Relaxed structures from a DFT study of MoF adsorbed on Si-terminated tetragonal MoSi2(112) precovered with 12.1 F per nm²

They can include metastable forms and reference structures, such as a clean host or a free molecule. Learned potentials proposed many of the starting structures, and made any amorphous part.

A slab (F16Mo25Si60), relaxed in rev-vdW-DF2 with the first 48 atoms held:
101
Lattice="12.8556 0 0 -3.222 9.6417 0 0 0 25" pbc="T T F"
Si 3.178 3.18 6
Si 9.606 3.18 6
Si -0.039 6.394 6
Si 6.389 6.394 6
Si 3.172 9.608 6
Si 9.6 9.608 6
Si 5.609 2.397 6.673
Si 12.036 2.397 6.673
Si 2.392 5.611 6.673
Si 8.82 5.611 6.673
Si -0.825 8.825 6.673
Si 5.603 8.825 6.673
Mo 1.581 1.583 7.321
Mo 8.009 1.583 7.321
Mo 4.793 4.797 7.321
Mo 11.22 4.797 7.321
Mo 1.576 8.011 7.321
Mo 8.004 8.011 7.321
Si 3.982 0.769 7.968
Si 10.41 0.769 7.968
Si 0.765 3.983 7.968
Si 7.193 3.983 7.968
Si 3.977 7.197 7.968
Si 10.404 7.197 7.968
Si 3.196 3.199 8.641
Si 9.624 3.199 8.641
Si -0.02 6.413 8.641
Si 6.407 6.413 8.641
Si 3.191 9.627 8.641
Si 9.619 9.627 8.641
Mo 5.597 2.385 9.289
Mo 12.024 2.385 9.289
Mo 2.38 5.599 9.289
Mo 8.808 5.599 9.289
Mo -0.836 8.813 9.289
Mo 5.591 8.813 9.289
Si 1.57 1.571 9.937
Si 7.997 1.571 9.937
Si 4.781 4.785 9.937
Si 11.209 4.785 9.937
Si 1.564 7.999 9.937
Si 7.992 7.999 9.937
Si 4 0.787 10.609
Si 10.428 0.787 10.609
Si 0.784 4.001 10.609
Si 7.212 4.001 10.609
Si 3.995 7.215 10.609
Si 10.423 7.215 10.609
Mo 3.189 3.189 11.223
Mo 9.595 3.173 11.204
Mo 6.393 6.404 11.237
Mo 9.606 9.607 11.227
Mo -0.036 6.398 11.25
Mo 3.178 9.619 11.286
Si 2.406 5.554 11.909
Si 8.855 5.583 11.95
Si -0.886 8.817 11.937
Si 5.56 2.412 11.989
Si 12.034 2.37 11.991
Si 5.583 8.82 11.973
Si 1.594 1.591 12.458
Si 1.585 7.978 12.526
Si 8.035 1.64 12.58
Si 4.818 4.821 12.569
Si 7.994 8.018 12.583
Si -1.608 4.819 12.693
Mo 3.945 7.169 13.117
Mo 3.994 0.779 13.205
Mo 10.435 0.846 13.224
Mo 0.865 4.021 13.175
Mo 7.27 4.038 13.213
Mo -2.395 7.279 13.183
Si 9.705 3.272 13.714
Si 6.659 6.326 13.742
Si 0.06 6.434 13.883
Si 3.313 9.505 13.896
Si 2.639 2.613 14.322
Si 2.43 5.647 14.517
Si 9.048 9.036 14.457
Si -0.664 8.703 14.586
F 5.506 6.949 14.777
Si 5.266 1.691 15.021
Si 8.77 0.482 15.081
Si 11.658 1.923 15.078
F 6.084 3.136 15.083
F -0.272 3.318 15.088
F 9.688 6.186 15.106
Mo 1.699 8.004 15.124
F 0.241 0.944 15.327
Si 8.537 5.006 15.365
F 2.457 2.49 15.924
F 3.109 5.097 15.89
F 8.616 8.499 15.916
F 8.246 1.728 15.974
F -1.109 8.946 16.132
F 5.642 9.001 16.218
F 7.478 5.739 16.332
F 9.323 4.114 16.442
F 5.199 1.355 16.576
F 11.129 1.946 16.578
F 1.922 7.693 16.945

A slab (F16Mo25Si60), relaxed in rev-vdW-DF2 with the first 48 atoms held:
101
Lattice="12.8556 0 0 -3.222 9.6417 0 0 0 25" pbc="T T F"
Si 3.178 3.18 6
Si 9.606 3.18 6
Si -0.039 6.394 6
Si 6.389 6.394 6
Si 3.172 9.608 6
Si 9.6 9.608 6
Si 5.609 2.397 6.673
Si 12.036 2.397 6.673
Si 2.392 5.611 6.673
Si 8.82 5.611 6.673
Si -0.825 8.825 6.673
Si 5.603 8.825 6.673
Mo 1.581 1.583 7.321
Mo 8.009 1.583 7.321
Mo 4.793 4.797 7.321
Mo 11.22 4.797 7.321
Mo 1.576 8.011 7.321
Mo 8.004 8.011 7.321
Si 3.982 0.769 7.968
Si 10.41 0.769 7.968
Si 0.765 3.983 7.968
Si 7.193 3.983 7.968
Si 3.977 7.197 7.968
Si 10.404 7.197 7.968
Si 3.196 3.199 8.641
Si 9.624 3.199 8.641
Si -0.02 6.413 8.641
Si 6.407 6.413 8.641
Si 3.191 9.627 8.641
Si 9.619 9.627 8.641
Mo 5.597 2.385 9.289
Mo 12.024 2.385 9.289
Mo 2.38 5.599 9.289
Mo 8.808 5.599 9.289
Mo -0.836 8.813 9.289
Mo 5.591 8.813 9.289
Si 1.57 1.571 9.937
Si 7.997 1.571 9.937
Si 4.781 4.785 9.937
Si 11.209 4.785 9.937
Si 1.564 7.999 9.937
Si 7.992 7.999 9.937
Si 4 0.787 10.609
Si 10.428 0.787 10.609
Si 0.784 4.001 10.609
Si 7.212 4.001 10.609
Si 3.995 7.215 10.609
Si 10.423 7.215 10.609
Mo 3.201 3.189 11.214
Mo 9.601 3.17 11.198
Mo 6.381 6.412 11.226
Mo 9.61 9.608 11.225
Mo -0.038 6.405 11.259
Mo 3.181 9.615 11.285
Si 2.409 5.551 11.924
Si 8.863 5.596 11.943
Si 5.554 2.426 11.95
Si 12.062 2.352 12.007
Si 5.579 8.815 11.985
Si -0.899 8.858 11.953
Si 1.643 1.631 12.513
Si 4.823 4.855 12.531
Si 1.56 8.011 12.483
Si 8.04 1.64 12.618
Si 7.978 8.027 12.601
Si -1.604 4.808 12.695
Mo 4.041 0.78 13.208
Mo 10.428 0.846 13.209
Mo 0.877 4.016 13.173
Mo 7.242 4.023 13.171
Mo 3.889 7.205 13.164
Mo -2.402 7.282 13.184
Si 9.681 3.286 13.718
Si 6.696 6.32 13.753
Si 6.446 0.039 13.876
Si 0.004 6.462 13.867
Si 2.796 2.673 14.45
Si 9.037 9.034 14.486
Si 5.667 2.585 14.595
Si 2.246 5.683 14.552
Si -0.669 8.746 14.593
F 5.43 6.835 14.74
F 4.211 3.699 15.029
Si 8.74 0.442 15.053
Si 11.635 1.929 15.071
F -0.253 3.291 15.065
F 9.566 6.12 15.073
Mo 1.721 8.111 15.077
F 0.208 0.897 15.31
Si 8.386 4.948 15.372
F 8.582 8.475 15.925
F 8.383 1.659 16.037
F 2.312 2.372 15.956
F 5.802 2.182 16.146
F 2.505 5.353 16.122
F -1.159 8.918 16.131
F 5.584 8.882 16.11
F 7.375 5.747 16.341
F 9.197 4.085 16.451
F 11.144 1.967 16.579
F 1.898 8.292 16.909

A slab (F16Mo25Si60), relaxed in rev-vdW-DF2 with the first 48 atoms held:
101
Lattice="12.8556 0 0 -3.222 9.6417 0 0 0 25" pbc="T T F"
Si 3.178 3.18 6
Si 9.606 3.18 6
Si -0.039 6.394 6
Si 6.389 6.394 6
Si 3.172 9.608 6
Si 9.6 9.608 6
Si 5.609 2.397 6.673
Si 12.036 2.397 6.673
Si 2.392 5.611 6.673
Si 8.82 5.611 6.673
Si -0.825 8.825 6.673
Si 5.603 8.825 6.673
Mo 1.581 1.583 7.321
Mo 8.009 1.583 7.321
Mo 4.793 4.797 7.321
Mo 11.22 4.797 7.321
Mo 1.576 8.011 7.321
Mo 8.004 8.011 7.321
Si 3.982 0.769 7.968
Si 10.41 0.769 7.968
Si 0.765 3.983 7.968
Si 7.193 3.983 7.968
Si 3.977 7.197 7.968
Si 10.404 7.197 7.968
Si 3.196 3.199 8.641
Si 9.624 3.199 8.641
Si -0.02 6.413 8.641
Si 6.407 6.413 8.641
Si 3.191 9.627 8.641
Si 9.619 9.627 8.641
Mo 5.597 2.385 9.289
Mo 12.024 2.385 9.289
Mo 2.38 5.599 9.289
Mo 8.808 5.599 9.289
Mo -0.836 8.813 9.289
Mo 5.591 8.813 9.289
Si 1.57 1.571 9.937
Si 7.997 1.571 9.937
Si 4.781 4.785 9.937
Si 11.209 4.785 9.937
Si 1.564 7.999 9.937
Si 7.992 7.999 9.937
Si 4 0.787 10.609
Si 10.428 0.787 10.609
Si 0.784 4.001 10.609
Si 7.212 4.001 10.609
Si 3.995 7.215 10.609
Si 10.423 7.215 10.609
Mo 9.605 3.188 11.231
Mo -0.046 6.402 11.22
Mo 6.398 6.386 11.241
Mo 9.613 9.624 11.234
Mo 3.182 3.18 11.274
Mo 3.19 9.605 11.307
Si 11.992 2.412 11.862
Si 2.371 5.594 11.888
Si -0.879 8.812 11.879
Si 5.575 2.36 11.992
Si 8.788 5.57 12.042
Si 5.605 8.741 12.025
Si 8.039 1.615 12.447
Si 4.798 4.788 12.508
Si -1.617 4.853 12.543
Si 1.519 7.942 12.524
Si 8.046 8.059 12.49
Si 1.557 1.55 12.745
Mo 0.759 4.007 13.11
Mo -2.412 7.275 13.143
Mo 3.986 0.722 13.163
Mo 10.477 0.873 13.159
Mo 7.235 4.021 13.283
Mo 3.98 7.182 13.256
Si 3.087 3.271 13.802
Si -0.066 6.394 13.9
Si 2.99 9.452 13.894
Si 9.362 9.367 14.071
Si 9.17 2.638 14.284
Si -0.671 2.405 14.414
Si 5.722 5.724 14.511
Si -0.794 8.829 14.507
Si 2.212 5.636 14.615
F 7.121 0.64 15.018
Si 4.756 2.101 15.01
F 9.353 6.598 15.039
F 6.373 9.516 15.023
F 6.176 2.976 15.074
Si 8.659 5.088 15.087
Mo 1.52 7.977 15.15
Si 5.31 8.238 15.088
F 10.18 4.371 15.255
F 6.691 7.158 15.349
F 9.067 9.211 15.662
F 8.884 2.307 15.841
F -0.715 2.411 16.02
F 5.248 5.202 15.963
F -1.161 9.161 16.058
F 2.394 5.135 16.151
F 4.499 1.887 16.563
F 8.116 5.058 16.58
F 4.802 8.303 16.591
F 1.53 8.042 17.005

A slab (F16Mo25Si60), relaxed in rev-vdW-DF2 with the first 48 atoms held:
101
Lattice="12.8556 0 0 -3.222 9.6417 0 0 0 25" pbc="T T F"
Si 3.178 3.18 6
Si 9.606 3.18 6
Si -0.039 6.394 6
Si 6.389 6.394 6
Si 3.172 9.608 6
Si 9.6 9.608 6
Si 5.609 2.397 6.673
Si 12.036 2.397 6.673
Si 2.392 5.611 6.673
Si 8.82 5.611 6.673
Si -0.825 8.825 6.673
Si 5.603 8.825 6.673
Mo 1.581 1.583 7.321
Mo 8.009 1.583 7.321
Mo 4.793 4.797 7.321
Mo 11.22 4.797 7.321
Mo 1.576 8.011 7.321
Mo 8.004 8.011 7.321
Si 3.982 0.769 7.968
Si 10.41 0.769 7.968
Si 0.765 3.983 7.968
Si 7.193 3.983 7.968
Si 3.977 7.197 7.968
Si 10.404 7.197 7.968
Si 3.196 3.199 8.641
Si 9.624 3.199 8.641
Si -0.02 6.413 8.641
Si 6.407 6.413 8.641
Si 3.191 9.627 8.641
Si 9.619 9.627 8.641
Mo 5.597 2.385 9.289
Mo 12.024 2.385 9.289
Mo 2.38 5.599 9.289
Mo 8.808 5.599 9.289
Mo -0.836 8.813 9.289
Mo 5.591 8.813 9.289
Si 1.57 1.571 9.937
Si 7.997 1.571 9.937
Si 4.781 4.785 9.937
Si 11.209 4.785 9.937
Si 1.564 7.999 9.937
Si 7.992 7.999 9.937
Si 4 0.787 10.609
Si 10.428 0.787 10.609
Si 0.784 4.001 10.609
Si 7.212 4.001 10.609
Si 3.995 7.215 10.609
Si 10.423 7.215 10.609
Mo 3.186 3.181 11.242
Mo 9.61 3.192 11.215
Mo 6.386 6.401 11.228
Mo 3.188 9.616 11.188
Mo 9.583 9.6 11.248
Mo -0.009 6.413 11.273
Si 2.368 5.601 11.907
Si 5.533 8.823 11.911
Si 5.583 2.335 11.968
Si 12.009 2.396 11.992
Si 8.796 5.568 11.954
Si -0.809 8.821 11.98
Si 8.028 1.609 12.448
Si 11.2 4.782 12.471
Si 7.979 8.019 12.547
Si 1.67 8.062 12.521
Si 4.831 4.844 12.572
Si 1.618 1.561 12.675
Mo 4.059 0.78 13.178
Mo 10.384 0.845 13.223
Mo 0.847 4.033 13.161
Mo 7.21 4.016 13.177
Mo 4.029 7.184 13.199
Mo 10.417 7.212 13.187
Si 0.02 0.056 13.835
Si -0.282 6.094 13.869
Si 2.999 2.918 14.257
Si 5.861 8.646 14.355
Si 8.788 2.589 14.51
Si 2.8 5.366 14.458
Si 8.636 5.801 14.539
Si 6.185 6.192 14.465
Si 5.374 3.127 14.569
F 5.745 0.344 14.764
F 0.03 3.044 15.027
Si 11.462 2.154 15.078
Si -1.252 8.247 15.091
Mo 8.128 8.202 15.13
Si 3.24 8.496 15.105
F -0.151 9.504 15.064
F 10.57 3.535 15.425
F 0.101 7.11 15.454
F 2.548 2.486 15.762
F 4.703 9.159 15.826
F 8.433 2.166 16.023
F 5.768 5.825 16.002
F 5.468 2.775 16.132
F 2.586 5.415 16.057
F 8.97 5.378 16.076
F 11.612 1.49 16.524
F 2.474 8.153 16.451
F -1.836 8.363 16.572
F 7.816 8.251 16.964

A slab (F15Mo24Si60), relaxed in rev-vdW-DF2 with the first 48 atoms held:
99
Lattice="12.8556 0 0 -3.222 9.6417 0 0 0 25" pbc="T T F"
Si 3.178 3.18 6
Si 9.606 3.18 6
Si -0.039 6.394 6
Si 6.389 6.394 6
Si 3.172 9.608 6
Si 9.6 9.608 6
Si 5.609 2.397 6.673
Si 12.036 2.397 6.673
Si 2.392 5.611 6.673
Si 8.82 5.611 6.673
Si -0.825 8.825 6.673
Si 5.603 8.825 6.673
Mo 1.581 1.583 7.321
Mo 8.009 1.583 7.321
Mo 4.793 4.797 7.321
Mo 11.22 4.797 7.321
Mo 1.576 8.011 7.321
Mo 8.004 8.011 7.321
Si 3.982 0.769 7.968
Si 10.41 0.769 7.968
Si 0.765 3.983 7.968
Si 7.193 3.983 7.968
Si 3.977 7.197 7.968
Si 10.404 7.197 7.968
Si 3.196 3.199 8.641
Si 9.624 3.199 8.641
Si -0.02 6.413 8.641
Si 6.407 6.413 8.641
Si 3.191 9.627 8.641
Si 9.619 9.627 8.641
Mo 5.597 2.385 9.289
Mo 12.024 2.385 9.289
Mo 2.38 5.599 9.289
Mo 8.808 5.599 9.289
Mo -0.836 8.813 9.289
Mo 5.591 8.813 9.289
Si 1.57 1.571 9.937
Si 7.997 1.571 9.937
Si 4.781 4.785 9.937
Si 11.209 4.785 9.937
Si 1.564 7.999 9.937
Si 7.992 7.999 9.937
Si 4 0.787 10.609
Si 10.428 0.787 10.609
Si 0.784 4.001 10.609
Si 7.212 4.001 10.609
Si 3.995 7.215 10.609
Si 10.423 7.215 10.609
Mo 3.187 3.176 11.24
Mo 9.603 3.187 11.211
Mo 3.177 9.62 11.185
Mo 9.585 9.598 11.232
Mo -0.004 6.407 11.268
Mo 6.393 6.402 11.251
Si 2.364 5.596 11.905
Si 8.807 5.554 11.913
Si 5.483 8.865 11.896
Si 5.594 2.33 11.967
Si 12.008 2.395 11.994
Si -0.798 8.824 11.971
Si 8.039 1.624 12.48
Si 4.808 4.831 12.542
Si 11.206 4.778 12.484
Si 1.673 8.047 12.528
Si 8.069 8.021 12.589
Si 1.621 1.559 12.683
Mo 10.424 7.218 13.145
Mo 4.071 0.768 13.181
Mo 10.419 0.825 13.202
Mo 0.831 4.035 13.16
Mo 7.207 4.033 13.19
Mo 4.017 7.16 13.198
Si 0.021 0.06 13.788
Si -0.277 6.111 13.878
Si 6.152 8.41 14.162
Si 2.979 2.921 14.254
Si 8.642 5.942 14.446
Si 5.357 3.052 14.541
Si 2.728 5.389 14.462
Si 6.033 6.011 14.451
Si 8.789 2.623 14.552
F 5.772 0.353 14.707
F -0.074 3.049 15.036
F -0.189 9.406 15.046
Si 11.409 2.092 15.094
Si -1.359 8.214 15.104
Si 3.293 8.524 15.181
F 10.421 3.488 15.424
F 0 6.96 15.468
F 2.518 2.468 15.751
F 8.373 2.113 16.018
F 5.763 5.807 16.041
F 5.457 2.729 16.109
F 2.575 5.39 16.067
F 8.75 5.814 16.052
F 4.514 9.1 16.086
F 2.234 8.099 16.294
F 11.544 1.487 16.56
F -1.876 8.336 16.598
